Relaxed structures from a DFT study of the aqueous cleavage of the Sn-O bond of Sn(CH3)(OH)2-OSn(OH)2CH3 (a cluster model of a tin-oxo resist) by H2O2 (keeping its O-O bond); 3 further explicit waters

They can include metastable forms and fragments. Learned potentials proposed many of the starting structures.

The products' complex (2 C, 18 H, 10 O and 2 Sn atoms, singlet), relaxed in B3LYP-D4 in a continuum of water:
32
pbc="F F F"
C -3.556 -0.559 1.969
Sn -2.077 -0.527 0.442
O -3.001 -0.933 -1.362
O -0.829 -2.119 0.205
O -1.433 1.185 -0.415
Sn 2.377 0.511 -0.689
C 4.163 -0.089 -1.662
O 2.283 2.271 0.287
O 0.759 0.584 -1.834
O 1.775 -2.048 0.448
O 1.896 -0.678 0.926
O -0.057 2.596 1.608
O -0.449 -0.057 2.063
O -0.869 -1.329 -3.119
H -3.308 -1.373 2.662
H -3.53 0.409 2.489
H -4.536 -0.725 1.504
H -3.56 -1.723 -1.303
H 0.444 -0.314 1.699
H 4.33 0.594 -2.506
H 4.979 -0.025 -0.931
H 4.018 -1.12 -2.009
H 3.101 2.476 0.77
H -0.052 0.854 -1.316
H -1.033 -2.548 -0.642
H -0.206 -0.73 -2.713
H -0.141 3.455 2.046
H 0.842 2.574 1.188
H -0.375 0.923 2.16
H -1.067 1.806 0.251
H -1.665 -1.217 -2.547
H 0.776 -2.123 0.33

An intermediate (2 C, 18 H, 10 O and 2 Sn atoms, singlet), relaxed in B3LYP-D4 in a continuum of water:
32
pbc="F F F"
C -3.342 -0.697 1.647
Sn -1.749 -0.579 0.247
O -2.328 0.786 -1.194
O -1.388 -1.96 -1.195
O -0.034 0.331 0.703
Sn 1.765 0.015 -0.12
C 3.485 0.411 1.06
O 1.584 2.266 -0.739
O 1.718 -0.175 -2.13
O 1.164 -2.758 -1.15
O 1.576 -2.114 0.087
O -0.059 2.915 1.373
O -0.66 -2.335 1.509
O -0.236 1.708 -2.687
H -2.939 -0.455 2.639
H -4.118 0.021 1.35
H -3.732 -1.724 1.63
H -2.891 1.485 -0.826
H -1.061 -3.21 1.384
H 3.714 -0.488 1.646
H 4.313 0.656 0.381
H 3.254 1.262 1.714
H 0.34 3.029 2.249
H 1.601 -1.128 -2.308
H -1.628 -1.605 -2.066
H -1.019 1.408 -2.154
H 1.137 2.728 0.013
H 0.909 2.274 -1.471
H 0.245 -2.381 1.083
H -0.155 1.93 1.252
H 0.347 0.917 -2.722
H 0.188 -2.532 -1.204

The reactants' complex (2 C, 18 H, 10 O and 2 Sn atoms, singlet), relaxed in B3LYP-D4 in a continuum of water:
32
pbc="F F F"
C -1.41 -0.165 3.557
Sn -0.629 -0.593 1.627
O -2.191 -1.431 0.544
O 0.487 -2.229 1.213
O -0.353 0.927 0.352
Sn 1.023 1.132 -1.082
C 1.291 3.072 -1.896
O 2.659 0.631 0.041
O 1.007 -0.513 -2.242
O -1.481 1.384 -2.25
O -2.302 1.804 -1.139
O -1.715 -1.259 -2.059
O 1.499 0.153 2.382
O 2.539 -2.184 -0.623
H -1.316 0.916 3.727
H -0.819 -0.723 4.296
H -2.462 -0.476 3.585
H -3.035 -0.994 0.74
H -0.09 -2.936 0.882
H 0.423 3.678 -1.605
H 1.35 2.974 -2.988
H 2.221 3.487 -1.487
H 2.898 -0.301 -0.15
H 0.104 -0.899 -2.27
H 2.044 -1.742 -1.35
H -1.713 1.517 -0.376
H -1.94 -1.375 -1.086
H -2.283 -1.866 -2.554
H 2.05 0.359 1.566
H 1.993 -0.518 2.88
H -1.702 0.411 -2.324
H 1.854 -2.241 0.088

An intermediate (2 C, 18 H, 10 O and 2 Sn atoms, singlet), relaxed in B3LYP-D4 in a continuum of water:
32
pbc="F F F"
C -3.114 -1.014 1.905
Sn -1.743 -0.745 0.307
O -2.508 0.695 -0.941
O -1.37 -1.925 -1.281
O -0.036 0.391 0.637
Sn 1.93 0.321 -0.156
C 3.41 0.159 1.368
O 1.891 2.403 -0.307
O 1.806 0.26 -2.17
O 1.264 -2.378 -1.502
O 1.689 -1.85 -0.218
O -0.315 3.003 1.057
O -0.334 -2.288 1.308
O -0.639 1.507 -2.823
H -2.617 -0.673 2.823
H -4.01 -0.417 1.693
H -3.353 -2.084 1.967
H -2.918 1.423 -0.447
H 0.535 -2.25 0.78
H 3.221 -0.76 1.938
H 4.396 0.118 0.886
H 3.331 1.048 2.008
H 0.534 2.993 0.53
H 1.683 -0.681 -2.407
H -1.721 -1.52 -2.092
H -1.282 1.231 -2.128
H -0.973 3.416 0.477
H 1.707 2.672 -1.221
H -0.657 -3.202 1.253
H -0.28 1.347 0.825
H 0.203 1.057 -2.591
H 0.272 -2.255 -1.476

An intermediate (2 C, 18 H, 10 O and 2 Sn atoms, singlet), relaxed in B3LYP-D4 in a continuum of water:
32
pbc="F F F"
C -3.133 -0.934 1.807
Sn -1.34 -0.906 0.671
O -2.451 0.7 -0.749
O -0.973 -1.867 -1.072
O 0.012 0.558 0.865
Sn 1.823 0.761 0.045
C 3.553 0.554 1.262
O 1.726 2.754 -0.338
O 1.736 0.225 -1.904
O 1.589 -2.542 -1.055
O 1.967 -1.865 0.166
O -1.523 2.78 0.807
O -0.14 -2.379 1.538
O -0.783 0.371 -2.844
H -2.957 -1.524 2.716
H -3.392 0.104 2.051
H -3.915 -1.392 1.187
H -2.302 1.572 -0.309
H 1.246 -2.157 0.832
H 4.348 0.103 0.654
H 3.843 1.555 1.607
H 3.298 -0.096 2.109
H -0.814 0.569 -3.791
H 1.862 -0.739 -1.984
H -1.052 -1.265 -1.839
H -1.935 0.746 -1.592
H -1.084 3.502 0.334
H 0.945 2.98 -0.868
H -0.104 -2.308 2.505
H -0.83 2.072 0.896
H 0.175 0.398 -2.571
H 0.604 -2.331 -1.136

A reactant or product on its own (1 C, 6 H, 4 O and 1 Sn atoms, singlet), relaxed in B3LYP-D4 in a continuum of water:
12
pbc="F F F"
C -2.044 -0.652 -0.632
Sn -0.038 -0.195 -0.124
O 0.679 -1.114 1.504
O 1.304 -0.518 -1.574
O 0.197 1.799 0.32
O 1.589 2.032 0.668
H -2.323 -0.02 -1.486
H -2.669 -0.435 0.243
H -2.086 -1.716 -0.896
H 1.63 -0.949 1.619
H 2.205 -0.3 -1.285
H 1.557 2.068 1.641
